Relaxed surfaces of Nb9VO25 (I-4)

Miller indices refer to the conventional cell with roughly a = 15.9 Å, c = 3.9 Å. A slab's termination, or an adsorbate's site, needn't be the most stable one. Unless it was free, the lattice is the bulk crystal's, which may come from another functional.

A (100) slab (18 Nb, 50 O and 2 V atoms), relaxed in r2SCAN:
70
Lattice="3.8181 0 0 0 15.7901 0 0 0 30.6125" pbc="T T F"
O 1.999 9.84 7.208
O 1.921 1.263 7.593
O 0.047 14.916 7.847
Nb 0.005 1.362 8.136
O 3.808 3.247 8.368
O 1.984 12.801 8.614
Nb 1.997 10.589 8.721
O 0.088 11.224 8.753
Nb 0.07 13.427 8.844
O 1.893 5.141 9.145
Nb 0.04 4.838 9.519
O 0.004 0.975 9.859
O 3.756 6.901 10.042
O 2.037 9.127 10.004
O 0.038 14.132 10.486
V 2.824 7.897 11.027
O 0.029 4.173 11.154
O 3.698 11.517 11.487
O 1.88 15.72 11.538
Nb 3.685 -0.001 11.678
O 1.955 6.829 12.069
O 3.771 8.82 12.094
O 3.816 1.784 12.423
Nb 3.769 10.679 12.983
Nb 0.017 3.444 13.205
O 1.925 3.972 13.173
O 3.802 14.906 13.368
O 1.862 10.387 13.524
O 0.012 5.618 13.741
Nb 1.895 6.143 13.953
O 3.774 12.318 14.178
O 1.879 7.733 14.724
O 0.033 2.791 14.925
Nb 3.782 13.96 14.978
O 3.78 9.69 15.156
O 1.871 13.995 15.456
Nb 1.873 9.725 15.635
O 1.942 5.104 15.688
O 3.788 0.162 15.888
O 1.865 11.367 16.435
Nb 3.804 1.752 16.66
O 1.921 2.277 16.872
O 3.771 13.299 17.088
O 1.893 8.779 17.244
O 0.016 3.923 17.44
Nb 1.926 4.451 17.408
Nb 1.86 13.006 17.629
O 1.907 6.111 18.189
O 0.046 1.066 18.543
O 1.862 14.865 18.518
Nb 1.776 7.896 18.935
O 3.79 7.965 19.075
O 1.788 12.168 19.126
O 1.938 3.722 19.458
V 0.915 15.788 19.586
O 1.947 9.553 20.127
O 1.847 0.994 20.571
O 0.128 14.559 20.609
O 1.913 6.92 20.754
Nb 1.949 3.057 21.094
O 3.802 2.754 21.468
Nb 1.979 10.258 21.768
O 1.997 12.461 21.859
Nb 0.088 13.096 21.891
O 0.075 10.884 21.999
O 1.899 4.648 22.244
Nb 1.914 6.533 22.477
O 1.956 8.769 22.765
O 0.012 6.632 23.02
O 0.09 13.845 23.405

A (100) slab (18 Nb, 50 O and 2 V atoms), relaxed in r2SCAN:
70
Lattice="3.8181 0 0 0 15.7901 0 0 0 33.4638" pbc="T T F"
O 1.89 13.636 7.114
Nb 3.799 13.854 7.743
O 3.789 15.531 8.279
O 1.87 1.563 8.906
O 3.81 12.851 9.227
Nb 3.778 1.62 9.413
O 3.77 3.431 9.704
O 1.895 5.137 10.582
Nb 0.083 4.971 11.004
O 1.907 12.039 11.013
O 3.791 0.92 11.075
Nb 3.81 12.416 11.267
O 3.747 6.879 11.407
O 1.962 8.87 11.795
O 3.813 14.06 11.885
O 0.048 4.218 12.624
V 2.888 7.845 12.577
O 1.928 15.741 12.843
Nb 0.116 0.117 12.924
O 0.013 11.404 12.939
O 1.94 6.752 13.583
O 0.012 1.812 13.748
O 3.772 8.811 13.81
Nb 0.004 3.496 14.602
O 1.923 3.998 14.626
Nb 0.029 10.536 14.575
O 3.814 14.924 14.64
O 1.9 10.404 15.088
O 0.007 5.599 15.258
Nb 1.888 6.157 15.431
O 3.783 12.334 15.545
O 1.89 7.75 16.228
Nb 3.806 14.023 16.24
O 0.03 2.767 16.279
O 3.806 9.706 16.648
O 1.897 13.979 16.816
O 3.799 0.145 17.236
O 1.939 5.128 17.184
Nb 1.897 9.662 17.224
O 1.874 11.351 17.919
Nb 3.797 1.738 18.032
O 1.916 2.296 18.206
O 3.809 13.282 18.376
O 0.014 3.897 18.837
O 1.905 8.761 18.823
Nb 1.913 4.399 18.862
Nb 1.938 13.149 18.888
O 1.922 6.083 19.716
O 1.863 14.874 19.654
O 0.031 1.143 19.881
Nb 2.025 7.778 20.54
O 1.922 12.281 20.525
O 0.018 7.944 20.621
O 1.957 3.677 20.84
V 0.979 0.05 20.887
O 1.904 9.625 21.579
O 0.053 14.815 21.669
O 1.838 1.016 22.057
Nb 1.901 11.269 22.197
O 1.882 6.975 22.389
Nb 1.992 2.924 22.46
O 3.816 11.646 22.451
O 3.804 2.758 22.882
O 1.861 4.464 23.759
Nb 1.869 6.275 24.051
O 1.901 10.834 24.236
O 3.78 6.332 24.558
O 1.88 8.154 25.185
Nb 1.89 9.831 25.72
O 3.799 10.049 26.35

A (101) slab (27 Nb, 75 O and 3 V atoms), relaxed in r2SCAN with the first 37 atoms held:
105
Lattice="11.3273 0 0 0.3217 11.3227 0 0 0 26.0783" pbc="T T F"
O 5.694 3.928 11.101
O 11.327 11.01 11.266
O 5.298 6.756 11.509
O 3.998 9.361 11.69
O 8.867 5.131 11.808
Nb 6.159 8.543 11.886
O 7.801 7.847 12.056
O 1.213 3.646 12.191
V 5.342 5.192 12.194
Nb 9.769 7.162 12.312
O 6.672 10.369 12.345
O 11.457 6.358 12.439
O 5.058 1.674 12.538
Nb 7.115 0.713 12.728
Nb 1.969 5.773 12.72
O 10.295 8.872 12.696
O 3.78 4.885 12.812
O 8.841 0.138 12.925
O 2.618 7.398 13.105
Nb 11.006 10.697 13.122
O 7.734 2.664 13.194
O 1.523 9.935 13.308
O 6.596 5.2 13.353
Nb 3.247 9.359 13.514
O 0.066 1.198 13.557
Nb 8.382 4.289 13.582
O 10.242 3.723 13.748
O 5.303 8.397 13.714
Nb 0.593 2.909 13.932
O 9.152 6.428 14.036
O 4.002 11.016 13.955
O 2.571 2.234 14.131
Nb 4.214 1.539 14.297
O 1.496 4.942 14.426
O 6.361 0.708 14.569
O 5.05 3.303 14.812
O 10.684 10.385 14.977
O 6.241 5.061 6.872
O 6.159 7.734 7.381
V 5.921 6.07 8.034
O 8.6 8.627 8.052
O 7.34 11.182 8.059
O 9.526 5.932 8.229
O 0.729 7.098 8.233
Nb 6.797 9.31 8.244
O 4.781 9.901 8.231
O 4.126 5.942 8.383
O 1.689 4.478 8.594
Nb 10.284 7.781 8.623
O 11.005 9.57 8.823
O 5.787 2.206 8.915
O 9.453 0.751 9.016
Nb 7.562 1.451 9.033
O 8.334 3.27 9.049
Nb 2.401 6.417 9.013
O 2.081 10.77 9.23
O 7.078 5.774 9.316
Nb 11.141 0.017 9.496
O 2.954 8.125 9.529
O 0.615 1.843 9.572
Nb 8.928 4.931 9.684
Nb 3.68 10.004 9.702
O 6.437 9 9.997
Nb 1.15 3.563 10.087
O 10.71 4.295 10.081
O 4.224 0.333 10.329
O 3.147 2.899 10.344
O 9.877 7.285 10.332
Nb 4.747 2.137 10.55
O 2.111 5.689 10.722
O 7.186 1.188 10.805
O 4.87 6.066 15.378
O 3.286 8.712 15.381
O 8.359 4.348 15.528
Nb 5.59 8.027 15.706
O 7.258 7.331 15.841
O 0.617 2.974 15.942
V 4.828 4.519 16.039
Nb 9.151 6.587 16.12
O 5.991 9.871 16.106
O 3.901 0.963 16.187
O 10.926 5.762 16.158
Nb 6.587 0.201 16.535
O 3.25 4.294 16.622
Nb 1.321 5.102 16.565
O 9.751 8.212 16.608
O 7.305 2.061 16.844
O 8.5 10.804 16.803
Nb 2.737 8.497 17.127
O 1.039 9.284 17.056
Nb 10.526 10.028 17.1
O 10.963 0.64 17.242
Nb 8.008 3.748 17.24
O 2.054 6.731 17.227
O 6.088 4.345 17.266
O 4.628 7.89 17.346
Nb 0.191 2.316 17.644
O 8.56 5.644 17.649
Nb 3.544 0.564 17.916
O 9.714 3.022 17.933
O 0.9 4.223 18.105
O 3.318 10.152 18.129
O 5.42 0.533 18.214
O 2.014 1.647 18.341
O 10.244 9.969 18.791

A (121) slab (36 Nb, 100 O and 4 V atoms), relaxed in r2SCAN with the first 67 atoms held:
140
Lattice="11.3273 0 0 0.9652 12.5113 0 0 0 29.5013" pbc="T T F"
O 10.242 2.269 11.827
Nb 8.382 2.858 11.817
O 6.596 3.797 11.766
O 2.571 0.733 11.903
Nb 0.593 1.437 11.892
O 7.327 11.657 11.937
Nb 4.214 0.02 11.95
O 11.327 9.964 12.035
O 3.998 8.264 12.12
Nb 1.969 4.531 12.2
Nb 9.769 5.979 12.178
O 7.801 6.709 12.22
Nb 6.159 7.424 12.175
O 11.457 5.174 12.295
O 3.78 3.656 12.376
O 7.734 1.422 12.669
O 4.646 10.87 12.824
O 1.031 12.425 12.758
V 5.342 4.133 12.875
O 5.298 5.829 13.065
O 1.213 2.657 13.337
O 8.867 4.189 13.262
O 5.058 0.671 13.59
Nb 3.89 9.419 13.737
Nb 11.649 10.813 13.715
O 9.806 11.6 13.676
Nb 8.081 12.208 13.694
O 5.946 8.44 13.832
O 2.166 10.03 13.763
O 9.796 6.465 14.107
O 2.14 4.93 14.176
O 5.694 3.25 14.293
O 7.315 10.73 14.554
O 3.262 7.667 14.709
O 10.938 9.196 14.663
O 7.239 5.495 15.124
O 10.886 3.967 15.185
Nb 9.026 4.556 15.176
O 7.005 0.844 15.295
Nb 4.857 1.718 15.309
O 3.214 2.432 15.261
Nb 1.236 3.135 15.251
O 11.971 11.662 15.394
Nb 10.413 7.677 15.536
Nb 6.802 9.122 15.533
O 4.641 9.962 15.478
Nb 2.613 6.229 15.558
O 8.445 8.407 15.578
O 4.424 5.354 15.735
O 0.773 6.872 15.654
O 8.377 3.12 16.028
O 0.709 1.612 16.116
O 4.324 0.057 16.183
V 5.985 5.831 16.234
O 5.942 7.528 16.424
O 9.511 5.887 16.62
O 1.856 4.355 16.695
O 5.701 2.369 16.948
O 9.484 0.787 17.034
Nb 0 0 17.073
Nb 7.759 1.395 17.052
Nb 4.534 11.117 17.095
O 2.81 11.729 17.122
O 6.59 10.139 17.19
O 2.783 6.628 17.535
O 10.439 8.163 17.466
O 6.337 4.948 17.652
O 5.245 10.772 7.44
O 0.489 1.357 7.589
O 8.155 2.804 7.595
O 1.833 3.954 7.905
O 9.233 5.813 7.86
O 9.343 0.191 7.956
O 2.382 11.35 7.982
O 5.834 1.531 8.085
Nb 7.799 1.178 8.444
Nb 12.171 12.323 8.472
O 6.647 5.065 8.568
Nb 8.722 4.441 8.708
O 3.697 6.648 8.702
Nb 4.18 11.125 8.711
O 3.246 0.843 8.802
Nb 0.868 2.869 8.798
O 10.486 3.557 8.822
O 7.913 11.846 9.114
V 4.568 1.836 9.179
Nb 4.971 5.342 9.199
O 11.473 10.496 9.228
O 4.246 3.585 9.314
O 3.802 9.339 9.484
O 8.122 1.992 10.043
O 0.335 0.663 10.053
Nb 3.237 7.773 10.319
O 1.457 8.218 10.289
O 5.396 11.391 10.267
O 9.106 9.73 10.407
Nb 7.431 10.587 10.404
Nb 10.986 9.196 10.452
O 5.093 1.401 10.717
O 8.959 4.741 10.679
O 5.253 6.432 10.651
O 1.444 3.126 10.752
O 6.549 8.901 10.914
O 10.29 7.382 11.107
O 2.612 5.902 11.223
O 8.005 12.309 17.757
O 3.809 9.318 17.943
O 11.594 10.812 17.86
O 11.441 5.558 18.466
O 3.816 4.277 18.56
O 7.849 7.127 18.62
O 7.48 2.371 18.69
Nb 5.428 3.447 18.723
Nb 9.726 6.386 18.744
O 0.462 0.66 18.789
Nb 1.913 4.944 18.774
Nb 3.195 7.886 18.904
Nb 11.09 9.287 18.851
O 5.153 11.605 18.863
Nb 7.666 10.815 18.968
O 9.393 10.254 19.265
O 1.5 8.853 19.395
O 4.851 7.365 19.583
O 4.648 1.969 19.712
O 1.464 3.439 19.795
V 6.653 7.624 19.796
O 6.758 9.38 19.831
O 9.126 5.108 19.932
O 2.343 6.27 19.945
O 10.314 7.741 19.881
O 9.829 2.417 19.982
Nb 0.285 1.951 20.189
O 6.338 4.15 20.151
Nb 4.635 0.216 20.356
Nb 8.214 3.443 20.373
O 7.388 11.975 20.42
O 7.078 7.081 21.206
O 0.571 1.247 21.714
O 4.626 12.5 21.733
O 8.068 3.05 22.016
